Relaxed structures from a DFT study of an ordered monolayer of the phosphonic acid C6H7O3P (R-PO(OH)2 → RPO3H* + ½ H2, R = phenyl) on bare W(110)

They can include metastable forms, forms that only their symmetry keeps from distorting, and reference structures, such as a clean host or a free molecule. Many lattices were held, and may come from another functional. Learned potentials proposed many of the starting structures, and made any amorphous part.

A slab (12 C, 12 H, 6 O, 2 P and 24 W atoms), relaxed in rev-vdW-DF2 with the first 12 atoms held:
56
Lattice="5.4756 7.7436 0 -3.6504 2.5812 0 0 0 36" pbc="T T F"
W -1.825 1.291 1
W 0.913 1.291 1
W 0 3.872 1
W 2.738 3.872 1
W 1.825 6.453 1
W 4.563 6.453 1
W 0 0 3.235
W -0.913 2.581 3.235
W 1.825 2.581 3.235
W 0.913 5.162 3.235
W 3.65 5.162 3.235
W 2.738 7.744 3.235
W -1.824 1.292 5.492
W 0.913 1.293 5.485
W -0.002 3.871 5.477
W 2.738 3.873 5.491
W 1.826 6.456 5.485
W 4.562 6.452 5.475
W -0.916 2.574 7.725
W 1.824 2.588 7.672
W 0.903 5.157 7.674
W -0.002 7.737 7.72
W 2.739 7.749 7.668
W 5.467 7.738 7.674
O -1.082 2.497 9.896
O 0.911 5.026 9.89
O 3.498 5.072 9.88
O 1.824 10.188 9.886
O -1.557 5.417 10.034
H -0.63 4.991 10.126
H 3.959 7.573 10.12
O 3.018 7.986 10.054
P -2.354 1.824 10.409
P 2.219 4.425 10.4
C -2.348 1.914 12.2
H -2.558 4.072 12.168
C 2.248 4.507 12.188
H 0.688 7.63 12.279
H 0.155 3.966 12.401
H 3.322 7.525 12.546
C -2.444 3.183 12.797
C 1.079 4.243 12.92
C 3.43 4.856 12.858
C 3.252 8.516 13.003
C -2.413 3.3 14.186
C 3.437 4.95 14.25
C 1.093 4.345 14.31
C 3.288 8.642 14.393
H 1.151 1.707 14.643
H 0.713 7.798 14.765
H 0.174 4.158 14.872
C -2.281 2.16 14.984
C 2.27 4.699 14.976
H 3.399 7.747 15.01
H -2.255 2.257 16.073
H 2.276 4.781 16.066

A slab (12 C, 12 H, 6 O, 2 P and 24 W atoms), relaxed in rev-vdW-DF2 with the first 12 atoms held:
56
Lattice="-8.2133 0 0 -0.9126 -5.1624 0 0 0 36" pbc="T T F"
W -8.213 -3.872 1
W -5.476 -3.872 1
W -2.738 -3.872 1
W -6.388 -1.291 1
W -3.65 -1.291 1
W -0.913 -1.291 1
W -7.301 -2.581 3.235
W -4.563 -2.581 3.235
W -1.825 -2.581 3.235
W -5.476 0 3.235
W -2.738 0 3.235
W 0 0 3.235
W -8.214 -3.874 5.474
W -5.474 -3.87 5.493
W -2.736 -3.869 5.486
W -6.386 -1.287 5.484
W -3.652 -1.291 5.476
W -0.912 -1.29 5.493
W -6.386 -5.158 7.668
W -7.31 -2.588 7.674
W -4.564 -2.587 7.723
W -1.826 -2.578 7.667
W -2.746 -0.005 7.677
W -0.001 -0.01 7.723
O -7.304 -2.733 9.876
O -4.727 -2.67 9.904
O -2.731 -0.133 9.887
O -0.157 -0.099 9.891
O -6.114 -4.923 10.029
H -0.606 -2.757 10.122
O -1.545 -2.339 10.063
H -4.268 -0.177 10.121
P -6.002 -3.34 10.404
P -1.435 -0.756 10.411
H -3.095 -3.778 12.151
C -6.024 -3.295 12.194
C -1.441 -0.647 12.2
H -4.633 -1.643 12.335
H -7.435 -4.935 12.358
H -0.693 -2.648 12.564
C -2.768 -4.604 12.788
C -6.839 -4.195 12.902
C -5.271 -2.337 12.889
C -1.008 -1.704 13.011
C -2.758 -4.469 14.176
C -6.887 -4.139 14.295
C -5.327 -2.285 14.281
C -0.996 -1.56 14.399
H -3.084 -3.533 14.628
H -7.525 -4.841 14.838
H -4.734 -1.539 14.816
C -6.128 -3.189 14.985
H -0.662 -2.39 15.023
C -1.415 -0.363 14.983
H -6.167 -3.148 16.077
H -1.408 -0.251 16.07

A slab (12 C, 12 H, 6 O, 2 P and 24 W atoms), relaxed in rev-vdW-DF2 with the first 12 atoms held:
56
Lattice="0 7.7436 0 -5.4756 0 0 0 0 36" pbc="T T F"
W -4.563 1.291 1
W -1.825 1.291 1
W -2.738 3.872 1
W 0 3.872 1
W -3.65 6.453 1
W -0.913 6.453 1
W -2.738 0 3.235
W 0 0 3.235
W -3.65 2.581 3.235
W -0.913 2.581 3.235
W -4.563 5.162 3.235
W -1.825 5.162 3.235
W -4.565 1.289 5.495
W -1.835 1.288 5.479
W -5.471 3.874 5.481
W -2.746 3.873 5.481
W -3.649 6.452 5.498
W -0.9 6.452 5.483
W -0.945 2.584 7.637
W -5.473 0.031 7.709
W -3.671 2.567 7.723
W -4.548 5.177 7.732
W -1.792 5.156 7.669
W -2.732 7.716 7.676
O -3.837 2.492 9.918
O -0.972 2.673 9.895
O -1.772 5.079 9.873
O -4.395 5.24 9.918
O -5.346 0.403 9.987
O -2.907 7.343 10.006
H -1.189 3.668 10.097
H -3.88 7.711 10.069
P -5.149 1.883 10.404
P -3.047 5.765 10.394
H -1.031 6.811 12.11
C -5.245 1.952 12.196
C -2.935 5.772 12.181
H -1.703 2.941 12.262
H -3.337 0.951 12.46
H -4.809 4.76 12.542
C -0.879 2.517 12.843
C -1.798 6.371 12.756
C -4.207 1.391 12.957
C -3.925 5.212 12.996
C -1.664 6.409 14.143
C -0.939 2.535 14.238
C -4.282 1.394 14.349
C -3.779 5.247 14.385
H -0.785 6.883 14.586
H -1.8 2.992 14.73
H -3.475 0.943 14.931
C -5.383 1.969 14.991
H -4.552 4.805 15.018
C -2.652 5.844 14.957
H -2.544 5.873 16.045
H -5.436 1.976 16.083

A slab (12 C, 12 H, 6 O, 2 P and 28 W atoms), relaxed in rev-vdW-DF2 with the first 14 atoms held:
60
Lattice="-9.1259 2.5812 0 -0.9126 -5.1624 0 0 0 36" pbc="T T F"
W -2.738 -3.872 1
W -9.126 -1.291 1
W -6.388 -1.291 1
W -3.65 -1.291 1
W -0.913 -1.291 1
W -7.301 1.291 1
W -4.563 1.291 1
W -7.301 -2.581 3.235
W -4.563 -2.581 3.235
W -1.825 -2.581 3.235
W -8.213 0 3.235
W -5.476 0 3.235
W -2.738 0 3.235
W 0 0 3.235
W -5.484 -3.864 5.487
W -2.735 -3.867 5.474
W -9.11 -1.305 5.484
W -6.386 -1.295 5.499
W -3.666 -1.279 5.476
W -0.912 -1.291 5.48
W -7.3 1.288 5.509
W -1.81 -2.596 7.59
W -7.307 -2.586 7.745
W -4.539 -2.579 7.708
W -8.216 0.006 7.686
W -5.47 0.002 7.704
W -2.743 -0.01 7.655
W -0.039 0.004 7.714
O -7.523 -2.609 9.905
O -4.216 -2.468 9.867
O -2.838 -0.218 9.926
O -0.103 -0.154 9.944
O -5.334 -0.12 9.965
O -7.917 0.293 10.103
H -6.984 -0.099 10.188
H -1.914 -0.425 10.251
P -4.189 -1.04 10.395
P -7.878 1.893 10.44
H -3.148 -3.08 12.152
C -4.07 -1.121 12.177
C -7.836 2.007 12.23
H -7.094 -1.763 12.257
H -0.358 -1.959 12.513
H -4.987 0.816 12.496
C -3.492 -2.252 12.779
C -7.819 -2.315 12.861
C -4.542 -0.063 12.971
C -8.767 1.291 13
C -3.382 -2.317 14.168
C -7.822 -2.192 14.251
C -4.442 -0.144 14.36
C -8.768 1.421 14.388
H -2.936 -3.201 14.633
H -7.097 -1.532 14.735
C -8.754 -2.902 15.014
H -0.368 -1.722 14.982
C -3.86 -1.266 14.958
H -4.819 0.678 14.974
H -3.783 -1.325 16.047
H -8.756 -2.803 16.103

A slab (12 C, 12 H, 6 O, 2 P and 28 W atoms), relaxed in rev-vdW-DF2 with the first 14 atoms held:
60
Lattice="4.563 10.3248 0 -3.6504 2.5812 0 0 0 36" pbc="T T F"
W -1.825 1.291 1
W -2.738 3.872 1
W 0 3.872 1
W -0.913 6.453 1
W 1.825 6.453 1
W 0.913 9.034 1
W 3.65 9.034 1
W 0 0 3.235
W -0.913 2.581 3.235
W -1.825 5.162 3.235
W 0.913 5.162 3.235
W 0 7.744 3.235
W 2.738 7.744 3.235
W 1.825 10.325 3.235
W -2.737 3.871 5.481
W -0.001 3.873 5.479
W -0.91 6.455 5.501
W 1.827 6.456 5.495
W 0.913 9.034 5.454
W 3.649 9.031 5.495
W 2.735 11.613 5.5
W 2.738 7.744 7.605
W -3.636 2.593 7.688
W -0.916 2.578 7.672
W -1.821 5.168 7.672
W 0.899 5.151 7.687
W 0.017 7.756 7.745
W 1.81 10.314 7.745
O 0.014 0.163 9.903
O 0.9 5.004 9.905
O -0.169 7.638 9.895
O 1.996 10.433 9.899
O -1.184 2.345 10.068
H -2.136 2.733 10.136
H -0.604 5.015 10.143
O -1.554 5.404 10.077
P -1.44 6.998 10.431
P 3.267 11.077 10.43
C -1.407 7.099 12.217
C 3.241 10.986 12.217
H 0.66 7.724 12.282
H 1.172 10.367 12.297
H -2.902 3.854 12.434
H 0.175 3.904 12.448
C -0.228 7.483 12.873
C 2.064 10.609 12.882
C -0.17 0.98 12.953
C 1.095 4.201 12.961
C -0.196 0.919 14.345
C -0.201 7.541 14.267
C 2.045 10.558 14.276
C 1.129 4.268 14.352
H 0.724 7.818 14.777
H 1.121 10.285 14.792
H -2.945 3.739 14.914
H 0.231 4.03 14.928
C -1.345 7.226 15.006
C 3.193 10.873 15.007
H -1.319 7.273 16.098
H 3.174 10.831 16.099

A slab (12 C, 12 H, 6 O, 2 P and 28 W atoms), relaxed in rev-vdW-DF2 with the first 14 atoms held:
60
Lattice="-9.1259 2.5812 0 -0.9126 -5.1624 0 0 0 36" pbc="T T F"
W -2.738 -3.872 1
W -9.126 -1.291 1
W -6.388 -1.291 1
W -3.65 -1.291 1
W -0.913 -1.291 1
W -7.301 1.291 1
W -4.563 1.291 1
W -7.301 -2.581 3.235
W -4.563 -2.581 3.235
W -1.825 -2.581 3.235
W -8.213 0 3.235
W -5.476 0 3.235
W -2.738 0 3.235
W 0 0 3.235
W -5.476 -3.867 5.474
W -2.719 -3.891 5.487
W -9.114 -1.306 5.497
W -6.408 -1.275 5.486
W -3.657 -1.286 5.469
W -0.905 -1.296 5.503
W -7.313 1.297 5.494
W -4.538 -2.594 7.589
W -1.83 -2.595 7.606
W -5.463 0.008 7.646
W -7.271 -2.555 7.719
W -2.758 -0.021 7.737
W -10.036 -2.58 7.79
W -8.236 0.03 7.753
O -6.942 -2.402 9.847
O -1.152 -5.022 9.9
H -3 -2.684 9.856
O -5.512 -0.185 9.924
O -8.002 -0.051 9.909
O -2.792 -0.126 9.92
H -4.579 -0.385 10.236
P -6.882 -0.969 10.383
P -2.462 -4.655 10.607
O -2.68 -3.079 10.743
H -0.322 -1.804 11.77
H -8.313 -2.617 12.202
C -6.783 -1.082 12.166
C -1.448 -0.032 12.307
H -5.24 0.422 12.434
C -0.79 -1.242 12.585
C -7.626 -2.011 12.801
C -5.888 -0.312 12.922
H -3.454 -3.511 13.121
C -2.961 -4.461 13.342
C -0.741 -1.714 13.897
H -9.36 -0.076 14.112
C -7.572 -2.161 14.186
C -5.827 -0.482 14.306
H -8.234 -2.88 14.675
C -1.989 0.223 14.652
C -6.668 -1.402 14.937
C -1.34 -0.984 14.928
H -5.119 0.109 14.89
H -3.356 -4.362 15.461
H -6.62 -1.528 16.022
H -1.298 -1.357 15.955

A slab (6 C, 6 H, 3 O, 1 P and 16 W atoms), relaxed in rev-vdW-DF2 with the first 8 atoms held:
32
Lattice="5.4756 0 0 -1.8252 5.1624 0 0 0 36" pbc="T T F"
W 0.913 1.291 1
W 3.65 1.291 1
W 0 3.872 1
W 2.738 3.872 1
W 0 0 3.235
W 2.738 0 3.235
W -0.913 2.581 3.235
W 1.825 2.581 3.235
W 0.914 1.287 5.497
W 3.642 1.299 5.468
W 0.009 3.866 5.486
W 2.738 3.874 5.5
W 5.456 0.014 7.599
W -0.902 2.593 7.726
W 1.848 2.555 7.684
W 0.907 5.156 7.736
O 0.764 4.984 9.904
O 1.745 2.598 10.001
O -0.768 2.821 9.961
H 2.662 2.877 10.27
P 0.483 3.579 10.421
C 0.497 3.63 12.21
H 2.858 0.559 12.296
H -0.041 1.54 12.417
C 0.2 2.468 12.943
C 0.811 4.823 12.879
C 0.216 2.506 14.336
C 0.821 4.853 14.274
H 2.877 0.624 14.793
H -0.008 1.6 14.904
C 0.524 3.697 15.002
H 0.533 3.723 16.094

A slab (6 C, 6 H, 3 O, 1 P and 16 W atoms), relaxed in rev-vdW-DF2 with the first 8 atoms held:
32
Lattice="-5.4756 0 0 -0.9126 -5.1624 0 0 0 36" pbc="T T F"
W -5.476 -3.872 1
W -2.738 -3.872 1
W -3.65 -1.291 1
W -0.913 -1.291 1
W -4.563 -2.581 3.235
W -1.825 -2.581 3.235
W -2.738 0 3.235
W 0 0 3.235
W -5.484 -3.866 5.491
W -2.738 -3.871 5.493
W -3.655 -1.285 5.486
W -0.9 -1.3 5.482
W -2.736 -0.007 7.599
W -4.571 -2.601 7.742
W -1.85 -2.555 7.668
W -5.465 -0.007 7.737
O -6.301 -4.988 9.91
O -4.709 -2.867 9.952
O -1.757 -2.591 10.015
H -2.673 -2.903 10.246
P -5.976 -3.589 10.423
C -5.98 -3.633 12.212
H -2.077 -5.123 12.296
H -4.418 -2.153 12.428
C -1.416 -4.472 12.877
C -5.113 -2.814 12.952
C -1.458 -4.485 14.27
C -5.149 -2.846 14.346
H -2.168 -5.136 14.784
H -4.468 -2.213 14.919
C -6.061 -3.676 15.005
H -6.091 -3.693 16.097

A slab (6 C, 6 H, 3 O, 1 P and 16 W atoms), relaxed in rev-vdW-DF2 with the first 8 atoms held:
32
Lattice="3.6504 5.1624 0 -3.6504 2.5812 0 0 0 36" pbc="T T F"
W -1.825 1.291 1
W 0.913 1.291 1
W 0 3.872 1
W 2.738 3.872 1
W 0 0 3.235
W -0.913 2.581 3.235
W 1.825 2.581 3.235
W 0.913 5.162 3.235
W -1.818 1.3 5.514
W 0.904 1.281 5.516
W 0 3.875 5.464
W -0.912 6.448 5.466
W -1.807 5.173 7.61
W 0.904 5.152 7.611
W -0.884 2.63 7.772
W -0.025 7.688 7.769
O -0.691 2.539 9.855
O 3.549 5.215 9.94
P -0.718 1.258 10.697
H 0.777 6.704 10.708
H -1.737 4.902 11.009
O 1.457 6.077 11.144
C -2.1 4.63 12.006
C 0.262 1.51 12.169
H -0.272 5.215 12.981
C -1.278 4.809 13.117
C -0.198 1.154 13.443
H 2.446 5.908 13.563
C -1.738 4.451 14.388
C 0.631 1.337 14.551
H -1.089 4.583 15.258
H 0.274 1.063 15.547
